Relaxed structures: amorphous Al66La34 oxynitride with 47% N

A learned potential made each cell by melting and quenching, and DFT then relaxed it at 0 K.

A cell of the glass, with its volume free (Al31La16N27O30), relaxed in r2SCAN+rVV10:
104
Lattice="11.2755 0 0 0 11.2755 0 0 0 11.2755" pbc="T T T"
Al 7.835 8.357 0.077
N 2.727 9.907 0.148
La 5.231 10.053 0.085
N 10.585 10.664 0.178
Al 8.371 3.626 0.37
N 9.971 4.571 0.433
La 5.029 6.27 0.569
N 8.635 1.782 0.69
Al 0.023 3.336 0.807
O 1.566 4.275 0.837
La 1.276 0.354 0.97
La 0.442 6.403 1.012
N 9.469 8.017 1.069
N 6.793 4.263 1.195
N 6.339 8.199 1.202
La 6.209 1.826 1.285
O 3.332 1.838 1.355
O 2.822 7.254 1.525
Al 2.518 8.976 1.78
Al 10.287 9.61 1.757
Al 9.539 1.48 2.274
N 11.266 2.282 2.414
N 0.739 9.17 2.552
N 6.223 10.933 2.57
N 4.46 5.426 2.714
La 2.787 3.624 2.771
Al 6.004 4.443 2.842
Al 5.785 9.067 2.789
N 9.47 10.932 2.857
N 3.904 9.376 2.991
La 8.259 6.845 3.072
O 1.527 5.782 3.17
Al 3.168 6.608 3.216
O 5.16 2.848 3.305
Al 7.711 0.057 3.539
O 8.208 1.855 3.474
La 4.266 0.474 3.931
O 6.456 7.966 3.97
Al 0.601 2.218 4.233
N 6.972 4.603 4.418
Al 0.558 8.842 4.432
O 2.343 1.773 4.498
Al 0.424 5.54 4.506
O 9.896 5.467 4.529
Al 9.902 0.057 4.638
Al 3.59 8.985 4.783
O 0.899 3.896 4.921
Al 5.83 3.212 4.988
N 3.469 7.141 4.99
O 8.883 7.867 5.183
La 9.08 3.334 5.284
O 10.579 9.833 5.311
N 10.785 1.404 5.378
O 5.795 1.493 5.386
N 0.381 7.162 5.37
N 8.131 11.011 5.355
La 5.735 6.469 5.649
N 1.974 9.364 5.564
O 4.654 10.1 5.676
Al 8.898 9.436 5.977
O 4.725 4.056 6.077
Al 9.879 6.612 6.055
Al 2.025 7.504 6.122
Al 7.093 0.909 6.43
La 2.659 3.091 6.697
La 0.855 10.915 6.939
N 7.697 2.558 7.073
O 8.348 6.314 7.165
Al 5.325 9.923 7.282
O 10.745 5.794 7.438
N 6.248 8.394 7.412
O 2.286 6.584 7.729
N 9.036 9.323 7.84
N 6.423 0.024 7.905
O 5.126 6.064 8.046
Al 7.914 7.847 7.951
O 1.341 1.583 8.059
La 5.905 3.858 8.294
N 4.19 2.35 8.368
Al 0.857 5.797 8.444
O 10.129 3.248 8.495
Al 8.646 2.368 8.63
O 1.448 4.151 8.718
O 4.071 10.439 8.657
Al 4.961 0.775 8.827
O 1.349 9.439 8.792
Al 7.903 10.567 8.783
Al 3.608 6.336 8.928
Al 5.752 7.541 8.931
Al 0.393 2.706 8.989
O 8.977 0.728 9.194
La 9.286 5.459 9.399
Al 2.902 9.347 9.642
O 7.852 3.502 9.833
N 7.455 7.255 9.758
N 4.136 7.892 9.772
La 10.615 8.985 9.85
O 0.262 6.625 9.901
O 3.878 5 10.059
La 3.065 2.906 10.462
O 5.25 1.041 10.558
N 7.795 10.093 10.583
O 0.602 2.252 10.706
Al 8.996 0.253 10.99

A cell of the glass, with its volume free (Al30La16N26O30), relaxed in r2SCAN+rVV10:
102
Lattice="11.2712 0 0 0 11.2712 0 0 0 11.2712" pbc="T T T"
O 4.916 6.503 0.15
La 0.333 2.098 0.217
Al 6.34 9.137 0.209
N 5.434 1.714 0.869
Al 3.498 2.03 1.191
N 7.338 10.441 1.21
N 2.438 0.522 1.279
N 6.38 4.591 1.307
O 10.905 10.931 1.405
Al 10.767 9.073 1.51
O 6.616 7.893 1.554
La 8.541 3.492 1.662
N 2.051 5.557 1.728
Al 5.815 6.31 1.739
La 3.059 7.662 1.821
Al 6.44 0.594 2.011
N 9.679 5.555 2.044
N 1.195 8.902 2.19
Al 5.58 3.263 2.282
Al 1.32 10.762 2.282
Al 7.64 9.073 2.433
O 10.621 2.48 2.452
N 3.807 3.061 2.651
N 9.402 8.661 2.691
O 7.794 1.492 2.789
Al 3.204 4.74 2.926
La 9.686 0.303 3.233
N 4.696 5.995 3.175
Al 9.258 6.861 3.31
O 5.35 0.506 3.386
La 0.136 4.537 3.586
O 6.558 3.673 3.795
O 6.796 9.502 3.94
N 1.115 11.181 4.074
La 3.202 1.397 4.197
Al 6.255 5.385 4.257
N 7.635 6.64 4.278
O 10.655 6.677 4.471
La 0.936 8.56 4.632
N 2.463 4.868 4.665
Al 5.872 10.827 4.741
Al 3.768 6.194 4.886
N 3.108 7.887 4.912
Al 7.195 8.224 5.129
La 7.87 2.368 5.439
O 9.754 3.983 5.506
O 4.296 10.602 5.531
O 10.044 0.134 5.561
Al 0.487 0.731 5.589
N 1.055 2.471 5.794
N 5.212 5.35 5.803
O 6.996 0.195 5.898
O 4.206 2.111 6.096
Al 4.09 8.9 6.053
O 8.518 8.853 6.093
Al 2.008 4.075 6.291
N 5.811 8.299 6.364
Al 5.001 3.624 6.586
La 9.813 6.413 6.637
Al 9.792 9.922 6.568
Al 10.886 3.311 6.707
O 11.073 8.696 6.709
Al 5.994 6.555 6.89
N 6.692 3.172 7.113
O 0.793 0.122 7.285
N 0.563 4.766 7.327
La 3.169 0.45 7.502
O 3.426 4.138 7.464
O 7.635 6.48 7.618
O 3.353 9.342 7.651
O 9.92 2.258 7.771
La 7.042 10.08 7.841
Al 10.63 0.712 8.246
N 9.444 10.537 8.276
O 5.232 6.387 8.535
Al 3.928 5.126 8.851
Al 0.789 5.494 8.988
O 10.832 6.817 8.977
La 7.49 2.944 9.138
La 0.323 9.099 9.05
Al 6.98 6.855 9.209
O 6.871 0.556 9.641
La 3.984 8.211 9.593
N 5.079 3.914 9.682
N 2.495 5.933 9.686
N 3.843 0.858 9.76
N 6.876 8.534 9.83
O 11.268 0.519 9.875
Al 3.873 2.658 10.052
O 7.469 5.484 10.212
O 2.159 9.491 10.412
O 0.272 4.699 10.596
Al 5.455 0.447 10.702
La 8.989 11.039 10.722
Al 5.828 4.999 10.919
O 9.111 2.169 11.043
La 9.728 6.398 11.145
O 10.321 8.697 11.112
Al 3.078 10.839 11.074
N 2.596 3.128 11.21
N 4.747 10.002 11.218
Al 2.009 4.908 11.267

A cell of the glass, with its volume free (Al31La16N27O30), relaxed in r2SCAN+rVV10:
104
Lattice="11.2086 0 0 0 11.2086 0 0 0 11.2086" pbc="T T T"
Al 6.276 0.96 0.137
O 2.301 0.43 0.221
Al 1.57 8.319 0.367
Al 6.304 6.018 0.518
N 5.859 4.277 0.604
N 8.447 6.042 0.651
O 0.51 6.879 0.706
N 4.965 11.025 0.652
N 9.872 2.568 1.293
La 3.07 5.376 1.296
N 3.094 8.871 1.291
O 7.07 1.938 1.381
N 0.517 9.651 1.375
N 5.35 7.151 1.629
O 9.025 10.894 1.599
Al 2.205 10.45 1.727
O 1.322 3.735 2.002
Al 8.643 1.415 2.092
Al 5.885 3.357 2.238
La 7.152 8.828 2.324
Al 10.425 10.211 2.387
Al 4.69 0.155 2.485
Al 10.824 3.513 2.526
Al 8.476 5.455 2.521
Al 3.954 7.975 2.69
O 4.33 4.294 2.898
O 5.015 1.892 2.98
O 10.191 5.119 2.959
N 7.241 4.276 3.122
La 0.221 7.298 3.066
N 2.908 0.096 3.199
O 2.536 6.929 3.225
O 8.071 6.933 3.461
N 5.98 10.505 3.467
La 2.676 2.602 3.794
N 8.509 1.08 3.892
N 10.003 9.329 3.886
O 11.173 2.57 3.99
La 5.694 5.673 4.179
N 4.759 7.99 4.414
Al 8.703 10.564 4.526
Al 9.94 1.64 4.873
La 6.195 1.261 4.96
Al 5.572 9.529 5.025
Al 2.699 10.977 5.107
O 0.175 6.682 5.2
O 1.557 9.54 5.323
Al 11.031 9.606 5.548
N 2.646 4.732 5.572
La 8.73 7.186 5.622
N 7.502 9.585 5.622
O 5.574 3.616 5.743
La 0.368 4.432 5.697
La 2.759 7.334 5.723
N 2.006 1.348 5.86
N 9.978 11.161 5.876
N 4.404 10.678 5.972
O 9.612 2.848 6.108
Al 4.119 4.257 6.495
O 7.067 6.111 6.935
N 10.127 8.62 6.919
Al 8.83 9.916 6.888
La 7.728 3.867 7.022
O 4.344 5.806 7.461
O 6.617 1.494 7.555
Al 2.322 1.878 7.563
O 10.103 5.559 7.56
O 3.78 2.933 7.686
Al 4.081 10.415 7.768
La 10.389 1.31 7.87
O 3.444 8.773 8.04
O 1.134 7.072 8.067
Al 10.564 7.285 8.128
N 0.859 3.219 8.194
Al 5.367 2.456 8.377
Al 5.931 5.887 8.363
O 8.51 10.678 8.368
Al 10.569 4.245 8.683
Al 6.96 0.195 8.764
N 2.898 0.402 8.803
O 9.164 3.194 8.838
La 2.439 5.05 8.842
O 5.528 10.395 8.848
N 6.042 4.09 8.851
Al 2.173 8.122 8.973
N 9.718 7.524 9.76
N 11.119 0.616 9.913
N 6.325 6.761 9.941
Al 1.493 11.007 9.887
O 1.301 9.254 9.985
N 5.178 1.869 10.111
O 7.662 0.693 10.32
O 10.838 4.778 10.335
O 2.752 7.154 10.339
Al 8 7.376 10.406
Al 3.874 0.671 10.517
Al 4.892 3.665 10.452
La 9.578 10.144 10.547
N 3.053 3.887 10.658
La 4.904 8.705 10.714
La 8.178 3.509 10.973
La 0.829 2.582 11.073
Al 10.265 6.304 11.057
O 7.538 8.898 11.204

A cell of the glass, with its volume free (Al31La15N26O30), relaxed in r2SCAN+rVV10:
102
Lattice="11.1076 0 0 0 11.1076 0 0 0 11.1076" pbc="T T T"
Al 0.309 1.542 0.016
N 4.785 0.749 0.074
N 1.583 4.873 0.072
O 2.086 2.029 0.163
Al 5.393 2.49 0.193
N 3.69 6.969 0.507
N 9.59 4.504 0.668
O 9.461 10.896 0.839
N 2.461 10.155 0.933
Al 3.147 0.789 0.966
La 0.037 8.979 1.035
La 4.792 9.192 1.072
La 5.16 5.319 1.24
La 7.222 0.484 1.282
Al 2.265 6.125 1.351
O 9.243 7.192 1.649
Al 10.322 5.828 1.75
O 6.564 7.865 1.717
N 10.893 1.862 1.841
N 5.604 2.826 2.049
O 0.738 6.793 1.997
Al 9.765 3.29 2.091
Al 10.065 0.318 2.488
Al 7.815 7.095 2.647
O 8.246 2.718 2.837
La 1.74 3.183 2.752
O 2.962 5.338 2.83
O 7.161 5.471 2.775
O 5.35 10.781 2.764
N 3.114 1.302 2.901
O 10.599 4.607 3.018
Al 6.833 3.747 3.072
Al 4.959 1.451 3.189
N 10.987 9.969 3.253
N 8.348 10.983 3.341
La 2.342 10.208 3.582
O 8.476 7.934 4.141
Al 9.413 9.701 4.227
Al 8.002 1.457 4.261
O 6.124 4.07 4.639
O 4.11 8.505 4.559
N 6.128 1.402 4.707
La 4.424 5.891 4.836
La 0.658 6.095 4.826
La 6.181 9.975 4.824
O 0.875 3.732 5.014
N 9.487 1.899 5.142
O 8.895 4.96 5.118
Al 10.204 3.501 5.431
Al 8.552 6.729 5.509
Al 7.242 4.692 5.84
O 2.561 10.615 5.78
N 9.235 10.106 5.98
Al 5.608 2.616 6.128
N 2.437 6.337 6.138
N 6.837 6.5 6.189
Al 9.803 0.721 6.489
La 2.624 1.804 6.525
N 4.178 4.014 6.452
N 9.941 6.966 6.691
La 3.192 8.714 6.818
N 7.013 3.385 7.05
O 5.529 9.198 7.036
Al 9.52 8.744 7.098
O 4.803 1.355 7.238
N 10.202 3.793 7.236
N 0.35 1.086 7.363
Al 2.801 4.898 7.359
Al 6.537 7.783 7.556
Al 8.583 3.015 7.849
O 8.685 1.231 7.913
Al 9.895 5.462 7.923
O 8.071 8.549 8.146
O 10.923 9.315 8.107
Al 0.276 2.756 8.253
N 1.994 3.516 8.405
Al 0.807 10.848 8.451
La 5.736 4.632 8.704
O 2.513 10.527 8.668
O 3.138 6.087 8.818
La 5.257 11.009 8.95
O 8.48 4.559 8.974
N 5.805 7.009 9.039
N 10.957 5.984 9.308
Al 10.972 7.88 9.251
La 9.044 10.769 9.603
Al 1.65 6.226 9.831
Al 4.171 7.23 9.813
O 4.118 9.021 9.82
N 10.676 2.705 9.937
N 1.463 8.056 10.056
Al 2.614 3.495 10.225
Al 2.445 9.586 10.241
O 0.353 11.057 10.188
O 9.736 8.526 10.305
N 4.399 3.793 10.531
Al 10.936 4.43 10.493
La 7.665 7.55 10.542
O 6.985 10.034 10.554
O 7.189 2.537 10.714
Al 8.161 4.068 10.69
O 6.939 5.296 10.952

A cell of the glass, with its volume free (Al31La16N27O30), relaxed in r2SCAN+rVV10:
104
Lattice="11.2033 0 0 0 11.2033 0 0 0 11.2033" pbc="T T T"
La 7.7 10.336 0.141
N 6.598 3.416 0.355
O 0.937 3.798 0.464
O 11.106 1.288 0.567
N 0.488 6.978 0.611
Al 1.472 2.008 0.771
N 2.076 9.373 0.802
La 9.286 2.758 1.042
La 4.775 1.784 1.098
Al 2.591 4.241 1.147
O 5.874 5.809 1.131
Al 5.921 7.572 1.057
O 4.676 10.533 1.229
N 7.474 8.312 1.388
La 9.315 6.732 1.459
N 8.653 0.534 1.827
Al 6.707 4.417 1.86
La 10.674 10.568 2.027
N 2.47 5.756 2.131
N 2.438 2.741 2.222
O 4.665 7.952 2.211
O 8.357 4.624 2.348
Al 1.052 6.889 2.473
Al 2.219 9.629 2.654
Al 5.011 9.646 2.754
O 1.701 0.122 2.939
O 9.414 8.697 3.095
O 5.636 4.019 3.188
Al 7.628 8.509 3.212
O 10.873 6.065 3.32
Al 2.804 1.436 3.411
N 4.645 1.196 3.51
La 4.248 5.948 3.591
N 1.366 8.323 3.671
La 0.861 4.059 3.934
O 3.57 9.694 3.856
N 6.403 9.717 3.941
O 7.567 6.932 4.085
La 8.173 0.316 4.25
Al 5.571 2.602 4.292
O 7.324 2.463 4.417
O 10.463 10.65 4.513
La 8.069 4.668 4.815
O 10.453 2.657 4.89
O 2.35 1.761 5.128
La 10.439 8.292 5.088
Al 2.648 8.521 5.124
N 2.566 4.586 5.316
N 3.926 7.262 5.506
La 4.485 11.155 5.51
La 0.549 0.568 5.975
N 4.875 2.73 5.951
La 6.31 7.911 5.976
O 8.314 9.266 5.955
Al 3.102 3.074 6.166
Al 2.939 5.987 6.426
O 6.627 5.58 6.501
Al 9.785 2.615 6.555
N 2.423 9.691 6.623
N 8.782 1.016 6.685
O 1.389 6.819 6.745
O 9.178 4.231 6.829
Al 8.783 10.364 7.232
O 5.656 0.59 7.499
O 11.08 2.138 7.62
Al 4.981 2.254 7.679
N 10.44 9.684 7.738
Al 7.385 1.231 7.818
Al 5.746 4.83 7.818
O 3.918 5.145 7.806
Al 1.068 9.638 8.013
N 5.367 8.768 8.075
N 3.189 2.508 8.183
Al 3.523 9.144 8.244
N 6.508 2.982 8.408
Al 0.969 6.79 8.44
O 1.32 0.11 8.577
O 10.43 6.985 8.726
N 7.709 10.765 8.738
La 8.696 5.304 8.834
Al 5.732 10.578 8.878
Al 2.954 4.223 9.146
Al 9.66 8.558 9.146
Al 2.782 0.931 9.193
O 8.009 7.843 9.229
N 1.777 8.367 9.202
Al 6.23 7.597 9.271
La 10.407 0.712 9.395
N 1.53 5.376 9.441
N 6.241 5.723 9.352
N 3.883 10.586 9.367
O 8.694 2.203 10.064
Al 6.94 2.374 10.123
O 6.074 0.838 10.395
O 5.27 8.004 10.71
N 10.205 9.451 10.735
Al 5.565 4.814 10.794
Al 0.333 5.291 10.838
N 3.777 4.37 10.882
O 9.779 4.999 10.895
Al 0.686 8.665 10.933
N 2.743 1.139 11.03
La 3.066 7.015 11.118
Al 3.317 10.533 11.195

A cell of the glass, with its volume free (Al30La16N26O30), relaxed in r2SCAN+rVV10:
102
Lattice="11.1427 0 0 0 11.1427 0 0 0 11.1427" pbc="T T T"
La 10.406 4.928 0.031
La 9.943 9.054 0.003
N 7.308 4.096 0.116
N 7.092 6.851 0.174
N 7.641 9.711 0.232
La 5.287 2.543 0.308
O 1.762 0.072 0.433
O 7.467 1.332 0.437
Al 8.483 2.788 0.425
N 9.947 0.111 0.768
O 1.443 3.921 0.756
N 4.794 5.048 0.837
O 0.575 6.888 0.838
La 5.492 8.711 1.081
Al 6.624 5.356 1.353
Al 8.153 11.131 1.375
O 4.747 10.997 1.577
La 0.374 1.808 1.685
Al 2.965 11.027 1.728
La 2.863 5.63 1.847
O 9.414 3.259 1.91
O 2.692 9.254 2.112
O 10.636 8.703 2.422
Al 11.117 6.999 2.496
N 2.414 1.21 2.83
Al 5.709 0.496 3.004
N 5.232 2.306 3.007
O 10.373 5.538 2.973
Al 1.185 9.069 3.039
N 7.52 0.018 3.071
N 7.33 5.162 3.112
O 5.538 7.883 3.15
Al 9.01 4.399 3.226
Al 3.472 2.578 3.579
O 1.355 7.301 3.601
N 2.989 4.464 3.822
La 9.587 10.454 4.12
O 0.103 1.72 4.2
La 3.895 8.808 4.467
N 1.071 10.106 4.452
O 4.939 10.901 4.45
Al 1.644 0.749 4.572
La 7.082 7.03 4.628
La 6.578 3.125 4.675
N 9.263 3.658 4.945
La 0.765 4.479 4.893
O 2.766 2.102 5.175
O 9.033 8.523 5.232
Al 3.645 5.261 5.421
O 4.678 6.717 5.507
Al 10.233 2.189 5.582
O 6.068 9.139 6.144
Al 5.667 10.929 6.056
O 4.71 4.061 6.169
La 0.539 7.967 6.213
N 9.684 0.61 6.328
O 7.176 4.86 6.528
O 1.615 0.379 6.641
Al 8.896 4.485 6.606
N 2.136 5.393 6.552
N 6.796 1.166 6.661
O 0.295 2.918 6.749
O 2.838 8.786 6.67
O 9.857 5.973 6.785
La 2.816 2.663 7.309
Al 0.007 0.1 7.38
N 4.391 0.165 7.356
La 8.328 9.515 7.366
Al 2.78 10.418 7.364
Al 8.418 1.361 7.481
O 10.878 9.524 7.522
Al 5.768 4.501 7.584
O 9.082 3.031 7.708
La 4.84 7.727 7.762
Al 5.625 1.43 8.102
Al 1.599 5.55 8.323
O 5.216 3.076 8.44
Al 9.836 6.678 8.473
Al 10.718 2.805 8.608
N 0.505 6.961 8.753
N 5.848 5.796 8.903
N 8.538 0.317 9.024
N 0.277 0.972 9.006
O 0.779 4.047 9.057
N 8.836 8.092 9.113
N 6.04 9.253 9.176
N 2.786 10.2 9.222
Al 4.638 10.52 9.152
O 9.011 5.376 9.336
N 2.906 5.334 9.64
N 5.549 0.776 9.823
Al 1.899 0.573 9.907
O 2.748 2.184 9.947
Al 7.358 5.469 10.017
Al 7.312 8.25 10.106
Al 7.11 11.049 10.116
Al 9.906 0.897 10.157
Al 2.123 3.798 10.272
Al 4.548 5.827 10.303
La 1.955 8.071 10.257
N 9.96 2.716 10.446
O 4.087 7.555 10.664
